Relaxed point defects in MgTi2O5 (Cmcm)

Each is one defect in a periodic cell, named by the atoms that it adds and removes. Nearby atoms may have rearranged, and its site needn't be the most stable one. Unless it was free, the lattice is the bulk crystal's, which may come from another functional.

One O vacancy (Mg10O49Ti20), loosely relaxed in r2SCAN:
79
Lattice="0 -9.7247 0 0 0 10.0142 -9.322 -4.8623 0" pbc="T T T"
O -5.583 -11.546 0.621
O -7.465 -6.656 0.633
O -3.741 -6.688 0.628
Ti -1.881 -6.177 0.645
O -1.856 -1.803 0.632
Ti -7.445 -11.037 0.658
Ti -3.711 -11.02 0.666
Ti -5.617 -6.148 0.665
Ti -0.002 -1.236 0.663
O -7.493 -9.257 1.12
O -3.705 -9.263 1.137
O -0.015 -9.222 1.141
O -5.614 -4.399 1.141
O -1.774 -4.401 1.118
O -7.526 -11.827 2.454
Mg -7.467 -7.817 2.495
Mg -3.714 -7.813 2.504
O -9.32 -6.964 2.522
O -5.597 -6.98 2.503
O -1.802 -6.964 2.46
Mg -5.612 -2.951 2.506
Mg -1.851 -2.959 2.49
O -3.728 -2.125 2.501
Mg -0.004 -7.862 2.556
O -9.319 -14.151 3.892
O -7.46 -9.259 3.866
O -3.715 -9.272 3.869
O -5.614 -4.409 3.872
O -1.87 -4.397 3.864
O -5.617 -11.542 4.337
Ti -7.466 -10.995 4.344
Ti -3.734 -11.026 4.324
O -3.709 -6.68 4.34
Ti -9.32 -6.188 4.338
Ti -5.581 -6.166 4.326
Ti -1.851 -6.138 4.332
O -9.32 -11.544 4.385
O -7.449 -6.682 4.396
O -1.874 -1.819 4.391
O -7.462 -12.777 5.639
O -5.576 -7.903 5.624
O -1.862 -7.915 5.632
O -0.003 -3.05 5.626
O -3.75 -3.04 5.626
Ti -7.452 -8.405 5.687
Ti -3.723 -8.439 5.679
Ti -0.005 -8.45 5.675
Ti -5.608 -3.578 5.675
Ti -1.88 -3.549 5.684
O -7.448 -10.176 6.128
O -3.753 -10.187 6.139
O -5.567 -5.323 6.141
O -1.874 -5.315 6.125
O -0.002 -0.465 6.155
O -5.608 -12.467 7.521
Mg -7.466 -11.618 7.498
Mg -3.735 -11.629 7.517
O -7.452 -7.606 7.488
O -3.714 -7.608 7.513
O -0.002 -7.6 7.5
Mg -5.586 -6.769 7.518
Mg -1.862 -6.756 7.495
O -1.87 -2.745 7.492
Mg 0 -1.914 7.517
O -7.528 -10.185 8.871
O -3.731 -10.174 8.888
O -9.321 -5.334 8.894
O -5.595 -5.307 8.887
O -1.811 -5.323 8.868
Ti -0.003 -8.401 9.299
O -7.481 -12.736 9.414
Ti -7.481 -8.443 9.36
Ti -3.734 -8.414 9.363
O -9.321 -7.901 9.361
O -5.604 -7.916 9.372
O -1.845 -7.865 9.412
Ti -1.842 -3.577 9.355
Ti -5.596 -3.546 9.351
O -3.717 -3.057 9.385

One O vacancy (Mg10O49Ti20, charge +1, atomic moments summing to 0.6 μB), loosely relaxed in r2SCAN:
79
Lattice="0 -9.7247 0 0 0 10.0142 -9.322 -4.8623 0" pbc="T T T"
O -5.571 -11.514 0.615
O -7.467 -6.652 0.63
O -3.752 -6.652 0.622
O -1.855 -1.795 0.629
Ti -7.363 -11.008 0.666
Ti -3.689 -11.001 0.68
Ti -5.635 -6.13 0.678
Ti -1.961 -6.146 0.662
Ti 0 -1.266 0.696
O -7.437 -9.241 1.124
O -3.686 -9.246 1.13
O -0.007 -9.211 1.103
O -5.637 -4.383 1.134
O -1.857 -4.384 1.126
O -7.552 -11.823 2.417
O -1.772 -6.962 2.42
Mg -7.457 -7.818 2.507
Mg -3.713 -7.816 2.508
O -5.594 -6.97 2.496
Mg -5.611 -2.953 2.51
Mg -1.864 -2.959 2.505
O -3.729 -2.111 2.494
O 0 -2.101 2.51
Mg 0 -7.895 2.578
O -9.32 -14.171 3.894
O -7.469 -9.262 3.87
O -3.708 -9.274 3.87
O -5.618 -4.411 3.872
O -1.862 -4.402 3.871
O -5.626 -11.545 4.32
Ti -3.74 -11.028 4.328
O -3.697 -6.684 4.321
Ti -5.575 -6.169 4.328
Ti -1.845 -6.14 4.347
O -9.321 -11.563 4.376
Ti -7.471 -10.997 4.352
O -7.447 -6.694 4.392
Ti -9.319 -6.2 4.361
O -1.875 -1.831 4.389
O -7.465 -12.781 5.636
O -5.567 -7.9 5.629
O -1.857 -7.919 5.631
O -0.003 -3.054 5.637
O -3.757 -3.039 5.631
Ti -0.004 -8.462 5.67
Ti -7.444 -8.407 5.682
Ti -3.714 -8.444 5.671
Ti -5.616 -3.584 5.666
Ti -1.888 -3.549 5.68
O -7.446 -10.181 6.124
O -3.757 -10.189 6.136
O -5.561 -5.327 6.137
O -1.871 -5.32 6.123
O -0.001 -0.478 6.156
O -5.625 -12.468 7.529
Mg -7.479 -11.613 7.501
Mg -3.744 -11.631 7.515
O -7.449 -7.616 7.497
O -3.697 -7.608 7.524
O -0.001 -7.622 7.498
Mg -5.578 -6.77 7.516
Mg -1.847 -6.752 7.5
O -1.875 -2.756 7.502
Mg -0.001 -1.935 7.507
O -7.57 -10.181 8.881
O -3.715 -10.169 8.882
O -5.61 -5.303 8.881
O -1.767 -5.319 8.879
O -0.001 -0.487 8.873
Ti -0.003 -8.468 9.265
Ti -7.479 -8.432 9.349
Ti -3.736 -8.419 9.337
Ti -5.594 -3.552 9.33
Ti -1.849 -3.568 9.347
O -5.595 -7.914 9.379
O -3.728 -3.055 9.389
O 0 -3.026 9.389
O -7.51 -12.713 9.452
O -1.816 -7.845 9.45

One O vacancy (Mg20O99Ti40, charge +2), loosely relaxed in r2SCAN:
159
Lattice="-5.5932 4.8623 10.0142 -7.4576 0 -10.0142 -3.7288 -9.7247 10.0142" pbc="T T T"
O -7.462 0.459 -6.258
O -9.315 -1.816 -5.677
Ti -7.456 -1.28 -5.703
Ti -9.315 -3.568 -4.354
O -7.459 -3.036 -4.409
Ti -7.456 1.314 -4.352
O -9.329 1.807 -4.369
O -9.295 -5.316 -3.89
O -7.46 -0.455 -3.935
O -3.739 -0.469 -3.874
O -9.319 -2.781 -2.509
O -5.615 -2.764 -2.509
Mg -7.469 -1.911 -2.531
O -11.199 2.123 -2.472
O -11.126 -0.495 -1.151
O -9.386 -5.362 -1.118
O -7.45 -0.485 -1.148
O -3.744 -0.481 -1.134
Ti -9.339 -3.599 -0.672
Ti -5.639 -3.595 -0.684
Ti -11.086 1.233 -0.699
Ti -7.424 1.257 -0.679
O -11.187 -3.063 -0.623
O -7.479 -3.077 -0.623
O -9.288 1.788 -0.638
O -5.587 1.799 -0.624
O -7.458 -6.689 0.63
O -9.325 -1.855 0.629
O -5.609 -1.833 0.617
O -1.894 -1.843 0.625
O -11.157 3.02 0.628
Ti -13.052 3.183 0.586
O -11.187 -6.949 0.682
Ti -9.28 -6.199 0.683
Ti -11.184 -1.33 0.686
Ti -7.47 -1.317 0.673
Ti -3.765 -1.304 0.677
Ti -9.292 3.562 0.684
O -9.347 -4.451 1.141
O -5.592 -4.417 1.129
O -11.185 0.436 1.116
O -7.459 0.44 1.124
O -3.729 0.448 1.135
O -13.049 2.707 2.447
Mg -7.447 -7.829 2.515
O -9.312 -6.977 2.522
Mg -13.046 -2.981 2.501
Mg -9.318 -2.98 2.502
Mg -5.605 -2.966 2.498
Mg -1.908 -2.982 2.504
O -11.184 -2.131 2.501
O -7.462 -2.119 2.504
O -3.749 -2.117 2.499
Mg -11.143 1.874 2.51
Mg -7.447 1.885 2.504
Mg -3.737 1.895 2.518
O -9.3 2.736 2.504
O -5.591 2.747 2.526
Mg -11.188 -7.647 2.632
O -13.071 -4.409 3.885
O -9.305 -4.409 3.882
O -5.589 -4.407 3.864
O -11.174 0.442 3.873
O -7.454 0.457 3.886
O -3.746 0.459 3.888
Ti -5.586 -6.153 4.328
Ti -11.182 -1.308 4.341
Ti -7.459 -1.303 4.338
Ti -3.734 -1.303 4.336
O -11.191 3.039 4.343
Ti -9.323 3.558 4.339
O -11.189 -6.662 4.413
O -7.444 -6.686 4.386
Ti -13.081 -6.147 4.377
Ti -9.288 -6.148 4.371
O -13.049 -1.831 4.378
O -9.321 -1.827 4.386
O -5.595 -1.821 4.379
O -7.458 3.039 4.397
O -9.32 -7.922 5.617
O -11.183 -3.058 5.634
O -7.453 -3.044 5.635
O -3.722 -3.042 5.619
O -9.325 1.811 5.648
Ti -7.455 -8.445 5.674
O -5.584 -7.912 5.651
Ti -13.046 -3.562 5.679
Ti -9.316 -3.565 5.682
Ti -5.589 -3.565 5.666
Ti -11.193 1.282 5.673
Ti -7.463 1.282 5.68
Ti -3.737 1.28 5.683
O -5.598 1.829 5.656
O -5.596 -5.316 6.127
O -11.198 -0.467 6.139
O -7.455 -0.463 6.147
O -3.727 -0.468 6.145
O -13.061 -5.319 6.155
O -9.301 -5.325 6.15
O -11.175 -7.637 7.489
O -7.469 -7.624 7.509
O -3.728 -7.536 7.496
Mg -13.038 -6.779 7.509
Mg -9.322 -6.777 7.512
Mg -5.648 -6.743 7.479
O -13.037 -2.756 7.513
O -9.319 -2.767 7.515
O -5.586 -2.778 7.515
Mg -14.859 -1.879 7.48
Mg -11.176 -1.918 7.508
Mg -7.451 -1.937 7.501
Mg -3.721 -1.939 7.498
O -7.448 2.125 7.543
Mg -9.343 2.945 7.503
Mg -5.596 2.984 7.536
O -5.542 -5.36 8.898
O -13.022 -5.343 8.886
O -9.316 -5.338 8.892
O -11.212 -0.482 8.879
O -7.508 -0.497 8.864
Ti -3.724 -8.247 9.188
Ti -7.469 -8.458 9.333
Ti -13.023 -3.592 9.335
Ti -9.315 -3.584 9.342
Ti -5.584 -3.595 9.342
Ti -7.562 1.236 9.313
O -5.593 4.511 9.261
O -5.607 -7.931 9.375
O -14.898 -3.071 9.376
O -11.18 -3.064 9.396
O -7.448 -3.078 9.397
O -9.357 1.784 9.376
O -5.593 1.76 9.406
O -11.174 -6.691 10.643
O -7.455 -6.687 10.649
O -9.318 -1.832 10.641
O -5.589 -1.844 10.629
Ti -9.329 -6.157 10.697
Ti -5.63 -6.195 10.698
Ti -11.169 -1.304 10.691
Ti -7.451 -1.327 10.695
O -7.451 0.437 11.128
O -13.056 -4.414 11.152
O -9.325 -4.415 11.158
O -5.56 -4.448 11.156
O -5.607 -6.974 12.541
Mg -9.323 -2.964 12.514
O -11.186 -2.123 12.515
O -7.451 -2.132 12.511
O -13.035 -4.414 13.891
O -9.325 -4.422 13.899
O -7.467 0.445 13.874
Ti -7.447 -1.3 14.343
O -7.469 -6.683 14.419
Ti -9.333 -6.192 14.377
O -9.316 -1.828 14.38
Ti -9.321 -3.576 15.619
O -7.462 -3.042 15.666
O -9.322 -5.297 16.208
